Relaxed point defects in MgZnS2 (I-42d)

Each is one defect in a periodic cell, named by the atoms that it adds and removes. Nearby atoms may have rearranged, and its site needn't be the most stable one. Unless it was free, the lattice is the bulk crystal's, which may come from another functional.

Mg in place of one S atom (Mg13S23Zn12, charge +4), relaxed in r2SCAN+rVV10:
48
Lattice="2.7606 -8.2817 -5.4845 2.7606 8.2817 -5.4845 8.2817 -2.7606 5.4845" pbc="T T T"
Mg 5.43 -2.718 -8.343
Mg 5.12 3.158 -7.934
Zn 8.466 -0.531 -7.671
S 3.975 -4.146 -6.968
S 4.148 1.314 -6.843
S 6.741 -1.457 -6.695
Zn 5.724 -5.065 -6.041
Zn 11 -0.004 -5.509
Mg 8.183 2.765 -5.481
Zn 5.386 5.534 -5.464
Mg 2.794 -2.71 -5.396
Zn 5.466 0.056 -5.399
Mg 8.228 -2.865 -5.338
S 9.717 -1.364 -4.177
Mg 6.905 -6.938 -4.131
S 6.698 -4.394 -4.059
S 12.178 -4.146 -4.112
S 6.803 1.376 -4.079
S 4.173 4.13 -4.095
S 4.225 -1.352 -4.038
Zn 11.032 -2.644 -2.755
Mg 8.328 0.022 -2.781
Zn 5.54 2.786 -2.782
Zn 10.898 2.773 -2.769
Mg 8.162 5.521 -2.828
Zn 5.44 -2.785 -2.738
Mg 2.668 -0.012 -2.748
Mg 8.524 -5.356 -2.508
S 9.525 -9.541 -1.458
S 6.816 -6.932 -1.513
S 7.06 -1.657 -1.55
S 1.31 -1.486 -1.395
S 6.809 4.097 -1.377
S 4.096 -3.984 -1.312
S 4.113 1.393 -1.279
S 9.604 1.476 -1.329
S 9.809 -3.924 -1.241
Mg 10.594 5.22 -0.351
Mg 5.751 -0.241 -0.277
Mg 10.967 -0.026 0.025
Zn 8.155 2.75 -0.04
Zn 8.286 -2.787 0.079
S 9.457 -6.828 1.286
S 6.889 -4.124 1.34
S 3.937 -1.197 1.322
S 6.751 1.365 1.324
S 9.513 -1.352 1.415
Zn 8.16 -0.02 2.674

Mg in place of one S atom (Mg13S23Zn12, charge -2), relaxed in r2SCAN+rVV10:
48
Lattice="2.7606 -8.2817 -5.4845 2.7606 8.2817 -5.4845 8.2817 -2.7606 5.4845" pbc="T T T"
Mg 5.604 -2.577 -8.372
Zn 7.663 0.535 -7.569
S 4.111 -4.012 -7.118
S 4.252 1.291 -6.933
S 6.866 -1.461 -6.629
Mg 2.838 2.734 -5.581
Mg 2.79 -2.836 -5.447
Mg 8.411 -2.829 -5.41
Zn 5.453 -0.031 -5.437
Zn 4.843 -5.049 -5.117
Mg 5.183 -7.57 -4.629
S 12.239 -4.14 -4.215
S 4.231 4.152 -4.166
S 9.839 -1.39 -4.096
S 6.79 1.375 -4.075
S 6.983 -4.147 -4.05
S 4.2 -1.409 -4.047
Mg 3.305 -5.842 -3.043
Zn 5.569 -2.851 -2.756
Mg 8.306 -0.036 -2.801
Mg 8.325 -5.583 -2.678
Zn 11.085 -2.787 -2.692
Mg 2.721 -0.01 -2.712
Zn 5.43 2.746 -2.707
S 9.653 -9.584 -1.539
S 1.3 -1.529 -1.458
S 6.915 4.056 -1.465
S 4.154 -4.077 -1.383
S 6.959 -1.495 -1.409
S 9.667 1.42 -1.417
S 9.706 -4.087 -1.316
S 4.044 1.453 -1.293
S 7.073 -7.023 -1.186
Zn 2.772 -2.755 -0.096
Mg 5.543 -0.046 -0.119
Zn 8.248 2.717 -0.068
Mg 5.511 -5.555 -0.045
Zn 8.299 -2.792 0.007
Zn 8.473 -8.331 0.052
S 9.63 -1.374 1.316
S 3.987 -1.283 1.269
S 6.941 1.348 1.285
S 6.972 -4.162 1.351
S 9.748 -7.047 1.466
Zn 8.323 -5.637 2.635
Mg 5.452 -2.706 2.609
Zn 8.317 0.035 2.661
Mg 8.199 -2.736 5.424

Mg in place of one S atom (Mg13S23Zn12, charge -4), loosely relaxed in r2SCAN+rVV10:
48
Lattice="2.7606 -8.2817 -5.4845 2.7606 8.2817 -5.4845 8.2817 -2.7606 5.4845" pbc="T T T"
Mg 5.578 -2.616 -8.356
S 4.056 -4.06 -7.252
S 6.924 -1.328 -6.85
S 4.156 1.284 -6.764
Mg 8.37 -2.679 -5.541
Mg 13.683 -2.617 -5.361
Zn 5.495 -0.196 -5.449
Mg 2.727 2.684 -5.399
Zn 3.967 -5.95 -5.2
Mg 3.088 -3.209 -5.194
Mg 6.434 -6.025 -4.859
S 12.189 -4.13 -4.172
S 6.924 1.314 -4.195
S 4.24 4.126 -4.178
S 9.825 -1.385 -4.067
S 4.269 -1.463 -3.984
S 7.296 -4.019 -3.874
Zn 4.705 -7.631 -3.585
Mg 2.823 -5.698 -2.936
Zn 5.634 2.759 -2.91
Zn 5.57 -2.887 -2.78
Mg 8.286 -0.068 -2.745
Zn 10.877 2.763 -2.679
Zn 11.06 -2.803 -2.614
Mg 8.536 -5.522 -2.43
Mg 2.149 0.741 -1.706
S 9.48 -9.583 -1.502
S 4.494 1.341 -1.534
S 6.979 -6.991 -1.401
S 4.125 -4.15 -1.421
S 6.906 4.064 -1.449
S 7.073 -1.634 -1.339
S 1.182 -1.514 -1.322
S 9.559 1.385 -1.269
S 9.938 -4.166 -1.065
Mg 5.567 -5.593 -0.13
Zn 2.751 -2.781 -0.147
Mg 5.557 -0.268 -0.117
Zn 8.307 -8.201 0.019
Zn 8.146 2.725 0.028
Zn 8.424 -2.896 0.127
S 3.975 -1.42 1.225
S 6.752 1.358 1.286
S 6.893 -4.162 1.352
S 9.552 -1.403 1.503
S 9.431 -6.879 1.555
Mg 5.391 -2.72 2.595
Zn 8.127 0.045 2.682

Mg in place of one S atom (Mg13S23Zn12, charge +1, atomic moments summing to 0.5 μB), relaxed in r2SCAN+rVV10:
48
Lattice="2.7606 -8.2817 -5.4845 2.7606 8.2817 -5.4845 8.2817 -2.7606 5.4845" pbc="T T T"
Mg 5.594 -2.696 -8.269
Zn 8.018 0.207 -7.874
S 4.067 -4.077 -7
S 4.28 1.275 -6.922
S 6.888 -1.395 -6.688
Mg 2.863 2.736 -5.571
Zn 5.22 -5.327 -5.5
Zn 5.58 5.408 -5.509
Mg 8.307 -2.835 -5.378
Zn 5.497 -0.02 -5.414
Zn 11.071 0.046 -5.373
Mg 8.291 2.794 -5.383
S 6.734 -4.209 -4.109
S 12.337 -4.128 -4.115
S 4.189 -1.403 -4.085
S 9.783 -1.397 -4.078
S 4.247 4.125 -4.117
S 6.808 1.376 -4.046
Mg 3.157 -5.84 -2.944
Mg 2.759 0.056 -2.834
Mg 8.233 -5.543 -2.725
Zn 5.516 -2.776 -2.732
Zn 11.069 -2.757 -2.685
Mg 8.324 -0.001 -2.733
Zn 5.523 2.768 -2.708
S 9.563 -9.435 -1.494
S 4.168 -4.141 -1.404
S 9.638 -4.059 -1.383
S 6.929 -1.491 -1.403
S 9.722 1.481 -1.37
S 6.909 4.068 -1.371
S 1.431 -1.34 -1.267
S 4.053 1.462 -1.291
S 6.924 -6.949 -1.234
Mg 10.665 5.472 -0.256
Mg 5.612 -0.017 -0.06
Mg 11 -5.509 -0.001
Zn 8.288 -2.769 -0.002
Zn 8.301 2.759 -0.021
Mg 2.47 0.381 0.457
S 4.019 -1.319 1.327
S 9.594 -1.33 1.304
S 6.948 1.433 1.314
S 9.75 -6.997 1.466
S 7.038 -4.112 1.454
Zn 8.287 0.067 2.636
Zn 8.357 -5.593 2.713
Mg 5.461 -2.721 2.712

Mg in place of one S atom (Mg13S23Zn12, charge -1, atomic moments summing to 0.3 μB), relaxed in r2SCAN+rVV10:
48
Lattice="2.7606 -8.2817 -5.4845 2.7606 8.2817 -5.4845 8.2817 -2.7606 5.4845" pbc="T T T"
Mg 5.632 -2.611 -8.337
Zn 7.724 0.421 -7.645
S 4.047 -3.97 -7.124
S 4.276 1.279 -6.929
S 6.875 -1.466 -6.602
Mg 2.861 2.736 -5.575
Mg 8.347 -2.89 -5.354
Zn 5.464 -0.039 -5.412
Mg 8.297 2.766 -5.431
Zn 4.742 -5.218 -5.323
Mg 5.312 -7.599 -4.661
S 12.339 -4.094 -4.201
S 6.804 -4.245 -4.108
S 4.176 -1.417 -4.064
S 9.82 -1.418 -4.093
S 6.795 1.375 -4.057
S 4.261 4.14 -4.147
Mg 3.29 -5.864 -3.014
Zn 5.549 -2.842 -2.766
Mg 8.328 -0.026 -2.788
Mg 8.243 -5.58 -2.701
Zn 11.098 -2.788 -2.696
Mg 2.734 0.012 -2.747
Zn 5.46 2.74 -2.683
S 9.635 -9.511 -1.511
S 4.18 -4.133 -1.397
S 9.65 -4.07 -1.37
S 1.368 -1.492 -1.407
S 6.956 -1.51 -1.441
S 9.694 1.436 -1.403
S 6.915 4.058 -1.418
S 4.036 1.446 -1.287
S 7.004 -7.005 -1.167
Zn 2.814 -2.806 -0.089
Mg 5.586 -0.039 -0.141
Mg 11.002 -5.537 0.011
Zn 8.291 -2.772 0.002
Zn 8.31 2.759 -0.049
Zn 8.416 -8.294 0.093
S 4.036 -1.311 1.248
S 9.616 -1.35 1.313
S 6.932 1.407 1.266
S 7.003 -4.122 1.408
S 9.758 -7.026 1.479
Zn 8.28 0.069 2.623
Zn 8.349 -5.602 2.681
Mg 5.455 -2.695 2.675
Mg 8.205 -2.696 5.343

Mg in place of one S atom (Mg13S23Zn12, charge -3, atomic moments summing to 0.4 μB), relaxed in r2SCAN+rVV10:
48
Lattice="2.7606 -8.2817 -5.4845 2.7606 8.2817 -5.4845 8.2817 -2.7606 5.4845" pbc="T T T"
Mg 5.603 -2.582 -8.408
Zn 8.032 0.217 -7.829
S 4.066 -3.986 -7.113
S 4.16 1.223 -6.84
S 6.861 -1.466 -6.662
Mg 5.584 -5.286 -5.715
Mg 2.845 -8.087 -5.448
Mg 8.445 -2.773 -5.439
Zn 5.472 -0.074 -5.417
Zn 11.245 -0.05 -5.318
Zn 4.841 -7.1 -4.339
S 12.292 -4.094 -4.247
S 6.911 1.334 -4.189
S 4.193 4.152 -4.243
S 6.91 -3.954 -4.049
S 4.118 -1.373 -4.05
S 9.806 -1.38 -4.015
Zn 5.645 2.843 -2.961
Mg 3.105 -5.931 -2.913
Zn 11.106 2.661 -2.757
Mg 8.111 -5.58 -2.733
Zn 11.053 -2.861 -2.697
Zn 5.509 -2.699 -2.663
Mg 8.198 -0.079 -2.677
Mg 2.668 0.076 -2.682
S 4.241 1.608 -1.703
S 9.661 -9.565 -1.454
S 4.155 -4.142 -1.416
S 9.589 -4.101 -1.351
S 1.329 -1.488 -1.4
S 9.627 1.42 -1.382
S 6.952 4.044 -1.427
S 6.73 -1.35 -1.238
S 7.087 -7.066 -1.124
Mg 5.578 -5.544 -0.062
Zn 2.806 -2.773 -0.097
Zn 8.181 -2.713 -0.066
Mg 11.034 -0.054 -0.05
Mg 11.014 -5.561 0.024
Zn 8.213 2.699 0.007
Mg 4.641 0.414 0.405
S 7.051 -4.214 1.349
S 9.507 -1.35 1.337
S 6.79 1.395 1.301
S 9.765 -7.002 1.528
S 3.984 -1.631 1.483
Mg 5.611 -2.812 2.684
Zn 8.184 0.094 2.658

Zn in place of one S atom (Mg12S23Zn13, charge +4), relaxed in r2SCAN+rVV10:
48
Lattice="2.7606 -8.2817 -5.4845 2.7606 8.2817 -5.4845 8.2817 -2.7606 5.4845" pbc="T T T"
Mg 5.489 -2.734 -8.227
Mg 5.257 3.031 -7.954
Zn 8.542 -0.28 -7.687
S 4.111 -4.238 -6.873
S 6.852 -1.349 -6.763
S 4.152 1.289 -6.828
Zn 5.82 -5.112 -5.776
Zn 5.523 0.045 -5.431
Zn 11.04 0.011 -5.418
Mg 8.255 2.769 -5.44
Zn 5.492 5.31 -5.417
Mg 8.266 -2.748 -5.322
S 4.245 -1.393 -4.153
S 9.753 -1.322 -4.074
S 6.835 1.375 -4.065
S 6.787 -4.18 -4.016
S 12.294 -4.111 -4.025
S 4.175 4.094 -4.046
Mg 2.73 0.024 -3.027
Zn 10.831 2.619 -2.961
Zn 5.713 2.896 -2.836
Mg 8.328 -5.511 -2.702
Zn 5.504 -2.689 -2.748
Zn 10.986 -2.701 -2.696
Mg 8.313 0.027 -2.682
Mg 8.241 5.508 -2.724
S 9.582 -9.518 -1.408
S 9.654 -4.027 -1.355
S 6.901 -1.463 -1.395
S 6.932 -6.916 -1.298
S 4.177 -4.017 -1.343
S 1.447 -1.413 -1.337
S 4.094 1.384 -1.318
S 9.691 1.539 -1.326
S 6.866 4.11 -1.296
Mg 10.564 5.183 -0.362
Zn 2.88 -0.132 -0.194
Mg 11.062 -5.471 -0.051
Zn 8.257 -2.761 -0.046
Mg 5.77 0.035 0.042
Mg 11.006 -0.021 -0.001
Zn 8.274 2.793 0.048
S 9.609 -6.845 1.335
S 9.499 -1.347 1.319
S 6.941 -4.073 1.373
S 3.988 -1.273 1.405
S 7.037 1.44 1.432
Zn 8.284 -0.022 2.731

Zn in place of one S atom (Mg12S23Zn13, charge -2), relaxed in r2SCAN+rVV10:
48
Lattice="2.7606 -8.2817 -5.4845 2.7606 8.2817 -5.4845 8.2817 -2.7606 5.4845" pbc="T T T"
Mg 5.593 -2.665 -8.317
Zn 7.854 0.48 -7.664
S 4.199 -4.136 -6.967
S 4.166 1.223 -6.838
S 6.9 -1.446 -6.676
Mg 2.799 2.756 -5.549
Zn 5.522 -5.509 -5.42
Mg 2.832 -2.842 -5.449
Mg 8.421 -2.814 -5.445
Zn 5.494 -0.085 -5.431
Zn 4.499 -7.328 -4.41
S 12.208 -4.252 -4.168
S 6.899 1.342 -4.184
S 4.249 4.184 -4.223
S 9.852 -1.412 -4.082
S 6.952 -4.06 -4.043
S 4.186 -1.387 -4.032
Zn 5.594 2.787 -2.904
Mg 3.14 -5.903 -2.751
Mg 8.292 -0.069 -2.781
Mg 8.268 -5.572 -2.712
Zn 11.061 -2.851 -2.694
Zn 5.555 -2.775 -2.717
Mg 2.73 0.074 -2.697
S 9.637 -9.612 -1.541
S 1.307 -1.501 -1.516
S 4.238 1.57 -1.534
S 6.948 4.088 -1.499
S 4.159 -4.053 -1.36
S 9.67 1.423 -1.449
S 9.674 -4.124 -1.3
S 6.886 -1.431 -1.325
S 7.112 -7.026 -1.167
Mg 5.579 -5.527 -0.07
Zn 2.754 -2.658 -0.101
Zn 8.216 2.693 -0.103
Mg 10.871 5.415 -0.089
Zn 8.287 -2.767 0.005
Mg 5.387 0.059 -0.042
Zn 8.513 -8.369 0.074
S 9.594 -1.34 1.332
S 3.814 -1.162 1.333
S 6.924 1.365 1.314
S 6.972 -4.134 1.36
S 9.829 -7.088 1.476
Mg 5.387 -2.623 2.543
Zn 8.35 -5.638 2.609
Zn 8.307 0.062 2.72

Zn in place of one S atom (Mg12S23Zn13, charge -4), relaxed in r2SCAN+rVV10:
48
Lattice="2.7606 -8.2817 -5.4845 2.7606 8.2817 -5.4845 8.2817 -2.7606 5.4845" pbc="T T T"
Mg 5.648 -2.663 -8.37
S 4.072 -3.914 -7.032
S 4.248 1.249 -6.908
S 6.928 -1.382 -6.76
Mg 8.441 -2.777 -5.532
Mg 2.803 2.61 -5.507
Mg 2.767 -2.693 -5.373
Zn 5.459 -0.104 -5.437
Zn 5.212 -5.083 -5.234
Zn 4.876 -7.299 -4.812
S 12.294 -4.2 -4.214
S 6.94 1.301 -4.205
S 4.227 4.098 -4.249
S 9.832 -1.401 -4.086
S 6.956 -3.835 -4.001
S 4.09 -1.228 -3.919
Mg 3.299 -5.965 -3.231
Zn 5.708 2.81 -2.935
Zn 11.083 2.479 -2.819
Zn 5.36 -8.097 -2.726
Mg 8.176 -5.492 -2.733
Zn 11.119 -2.826 -2.718
Mg 8.197 -0.16 -2.716
Zn 5.484 -2.636 -2.635
Mg 2.56 0.306 -2.107
S 9.667 -9.613 -1.5
S 4.167 -4.209 -1.504
S 1.257 -1.69 -1.475
S 4.33 1.823 -1.519
S 9.631 1.284 -1.384
S 7.057 4.035 -1.415
S 7.042 -7.06 -1.27
S 9.638 -4.024 -1.329
S 6.748 -1.334 -1.161
Zn 2.791 -2.861 -0.167
Mg 5.573 -5.571 -0.104
Zn 8.439 -8.344 0.023
Zn 8.244 -2.685 0.027
Zn 8.242 2.616 -0.004
Mg 4.803 0.278 0.301
S 7.091 -4.298 1.303
S 9.756 -7.072 1.401
S 4.06 -1.766 1.405
S 6.818 1.386 1.355
S 9.572 -1.364 1.464
Mg 5.68 -2.89 2.644
Zn 8.244 0.118 2.732
Mg 8.29 -2.778 5.439

Zn in place of one S atom (Mg12S23Zn13, charge -1, atomic moments summing to 0.4 μB), relaxed in r2SCAN+rVV10:
48
Lattice="2.7606 -8.2817 -5.4845 2.7606 8.2817 -5.4845 8.2817 -2.7606 5.4845" pbc="T T T"
Mg 5.602 -2.672 -8.317
Mg 5.852 2.422 -8.146
Zn 7.876 0.419 -7.583
S 4.162 -4.137 -7.013
S 4.161 1.206 -6.818
S 6.884 -1.456 -6.652
Zn 5.446 -5.582 -5.687
Mg 2.788 -2.858 -5.472
Mg 2.809 2.764 -5.533
Mg 8.35 -2.883 -5.403
Zn 5.482 -0.09 -5.396
Zn 11.205 -0.078 -5.371
Zn 4.63 -7.299 -4.316
S 12.313 -4.152 -4.183
S 6.891 1.345 -4.161
S 4.268 4.194 -4.211
S 6.808 -4.215 -4.116
S 4.173 -1.437 -4.06
S 9.804 -1.444 -4.078
Zn 5.607 2.81 -2.885
Zn 5.541 -2.818 -2.752
Mg 8.295 -0.06 -2.759
Mg 2.743 0.042 -2.758
Mg 8.24 -5.596 -2.74
Zn 11.055 -2.849 -2.696
S 4.241 1.528 -1.573
S 9.634 -9.54 -1.513
S 1.359 -1.497 -1.496
S 6.946 4.102 -1.472
S 6.884 -1.478 -1.366
S 9.686 1.432 -1.435
S 4.181 -4.067 -1.327
S 9.65 -4.142 -1.338
S 7.071 -6.995 -1.137
Zn 2.792 -2.661 -0.073
Mg 5.438 0.043 -0.081
Zn 8.29 2.759 -0.095
Mg 5.599 -5.484 0.032
Zn 8.293 -2.771 -0.006
S 9.59 -1.343 1.321
S 3.836 -1.118 1.333
S 6.948 1.41 1.265
S 6.996 -4.087 1.416
S 9.809 -7.093 1.493
Zn 8.353 -5.623 2.642
Mg 5.386 -2.59 2.597
Zn 8.28 0.069 2.651
Mg 8.194 -2.786 5.303

Zn in place of one S atom (Mg12S23Zn13, charge -3, atomic moments summing to 0.4 μB), relaxed in r2SCAN+rVV10:
48
Lattice="2.7606 -8.2817 -5.4845 2.7606 8.2817 -5.4845 8.2817 -2.7606 5.4845" pbc="T T T"
Mg 5.636 -2.647 -8.351
Zn 7.919 0.25 -8.141
S 4.11 -3.952 -7.027
S 4.254 1.265 -6.899
S 6.893 -1.389 -6.71
Mg 8.424 -2.779 -5.504
Mg 2.836 2.665 -5.507
Mg 2.801 -2.731 -5.378
Zn 5.452 -0.079 -5.403
Zn 5.145 -5.045 -5.134
Zn 4.624 -7.251 -4.788
S 12.303 -4.178 -4.211
S 6.901 1.319 -4.155
S 4.263 4.103 -4.169
S 9.84 -1.4 -4.102
S 6.979 -3.918 -3.993
S 4.107 -1.258 -3.908
Mg 3.229 -5.86 -3.105
Zn 11.042 2.499 -2.862
Mg 8.26 -0.121 -2.753
Zn 5.615 2.727 -2.803
Mg 8.257 -5.507 -2.699
Zn 11.125 -2.801 -2.723
Zn 5.502 -2.695 -2.671
Mg 2.581 0.2 -2.234
S 9.615 -9.607 -1.567
S 1.268 -1.726 -1.497
S 4.168 -4.157 -1.437
S 9.642 1.318 -1.378
S 7.007 4.056 -1.441
S 7.014 -7.062 -1.324
S 9.69 -4.035 -1.314
S 4.265 1.668 -1.344
S 6.871 -1.416 -1.239
Mg 5.562 -5.599 -0.1
Zn 2.794 -2.822 -0.104
Zn 8.416 -8.339 -0.019
Zn 8.271 2.68 -0.036
Zn 8.313 -2.741 0.065
Mg 5.354 0.064 0.063
S 7.03 -4.256 1.31
S 3.998 -1.478 1.341
S 9.715 -7.057 1.372
S 9.621 -1.366 1.443
S 6.929 1.404 1.364
Mg 5.536 -2.807 2.562
Zn 8.304 0.082 2.749
Mg 8.198 -2.856 5.28

One interstitial Zn atom (Mg32S64Zn33, charge +2), loosely relaxed in r2SCAN+rVV10:
129
Lattice="0 -11.0423 -10.9691 -11.0423 0 -10.9691 11.0423 0 -10.9691" pbc="T T T"
S -1.381 -9.764 -28.811
Mg 2.749 -8.297 -27.427
S -4.224 -9.67 -26.062
S 1.294 -9.683 -26.063
S -1.286 -6.95 -26.1
Zn 0.015 -8.303 -24.713
Zn 5.521 -8.286 -24.68
S -6.911 -9.581 -23.304
S -1.368 -9.602 -23.34
S 4.139 -9.595 -23.324
S 1.408 -7.028 -23.344
S -4.12 -6.915 -23.275
S -1.424 -4.139 -23.28
Zn -2.775 -8.467 -21.959
Zn -2.78 -5.531 -21.963
Mg 5.503 -11.033 -21.937
Zn 2.787 -8.31 -21.944
Mg 0.193 -5.538 -21.94
Mg 5.516 -5.529 -21.941
S -9.595 -9.68 -20.573
S -4.088 -9.68 -20.553
S 1.457 -9.675 -20.586
S 6.973 -9.669 -20.576
S -1.469 -6.876 -20.588
S 4.048 -6.912 -20.574
S -4.079 -4.181 -20.587
S -7.04 -6.942 -20.543
S 1.49 -4.118 -20.541
S -1.456 -1.376 -20.547
Zn 8.258 -11.025 -19.196
Mg -5.556 -8.302 -19.186
Mg 0.046 -8.346 -19.153
Mg 5.51 -8.29 -19.205
Mg 11.031 -8.288 -19.209
Zn 2.778 -5.537 -19.191
Mg 0.014 -2.754 -19.181
Zn 2.753 -0.004 -19.202
Zn -2.776 -5.53 -18.998
S -6.918 -9.759 -17.824
S -1.398 -9.754 -17.828
S 4.127 -9.749 -17.827
S -4.175 -6.856 -17.8
S -9.672 -6.836 -17.829
S 1.36 -6.814 -17.834
S 6.892 -6.828 -17.839
S -6.916 -4.245 -17.825
S -1.374 -4.202 -17.802
S 4.126 -4.221 -17.835
S -4.149 -1.31 -17.834
S 1.379 -1.294 -17.826
Mg 2.736 -8.29 -16.463
Mg 8.272 -8.307 -16.503
Zn 5.504 -5.527 -16.505
Mg 2.751 -2.759 -16.459
Zn -0.007 -0.009 -16.462
Zn 5.511 -0.004 -16.462
Mg -2.767 -8.306 -16.429
Zn -5.543 -5.523 -16.429
Zn -0.008 -5.537 -16.431
Mg -2.78 -2.754 -16.429
S -4.241 -9.674 -15.085
S 1.286 -9.672 -15.081
S -6.823 -6.925 -15.095
S -1.313 -6.909 -15.084
S 4.2 -6.879 -15.098
S -9.759 -4.181 -15.085
S -4.235 -4.149 -15.083
S 1.278 -4.134 -15.1
S 6.778 -4.116 -15.132
S -6.837 -1.388 -15.082
S -1.304 -1.381 -15.09
S 4.209 -1.376 -15.096
Mg 8.265 -5.536 -13.929
Zn 5.383 -8.386 -13.843
Mg -2.772 -11.027 -13.719
Zn -0.016 -8.289 -13.716
Mg -8.257 -5.541 -13.726
Mg -2.773 -5.529 -13.705
Mg 2.708 -5.518 -13.728
Zn -5.532 -2.769 -13.716
Zn -0.021 -2.769 -13.717
Zn 5.489 -2.753 -13.743
Mg -2.773 -0.031 -13.721
Mg 2.752 -0.009 -13.716
S 4.087 -4.03 -12.38
S 1.36 -1.465 -12.357
S 6.869 -1.457 -12.366
S -1.395 -9.583 -12.345
S -4.152 -6.992 -12.342
S 1.361 -6.988 -12.349
S -6.91 -4.069 -12.349
S -1.391 -4.064 -12.347
S -9.693 -1.491 -12.331
S -4.151 -1.474 -12.348
Mg -0.015 -11.03 -10.979
Zn -2.77 -8.279 -10.974
Zn 2.705 -8.297 -10.982
Mg -0.022 -5.527 -10.972
Mg 5.299 -5.524 -10.977
Zn -8.26 -2.763 -10.979
Zn -2.773 -2.778 -10.977
Zn 2.711 -2.75 -10.974
Zn 8.273 -2.588 -10.98
Mg -5.53 -0.027 -10.981
Mg -0.007 -0.03 -10.969
S -1.474 -6.91 -9.602
S -4.073 -4.146 -9.604
S 1.448 -4.148 -9.605
S -6.995 -1.377 -9.608
S -1.478 -1.39 -9.607
S 4.037 -1.384 -9.614
Zn -2.773 -5.526 -8.247
Zn 2.717 -5.523 -8.22
Mg -5.534 -2.765 -8.243
Mg -0.018 -2.772 -8.236
Mg 5.44 -2.718 -8.181
Zn -2.761 -0.03 -8.228
Zn 2.744 -0.01 -8.22
S -1.396 -4.233 -6.866
S -4.162 -1.294 -6.874
S 1.365 -1.314 -6.857
Zn -0.009 -5.534 -5.527
Mg -2.778 -2.754 -5.529
Mg 2.744 -2.773 -5.482
Zn -0.002 -0.012 -5.487
Zn 5.493 -0.018 -5.497
S -1.328 -1.396 -4.116
Zn 0.059 -2.716 -2.831
Mg 2.737 -0.018 -2.74
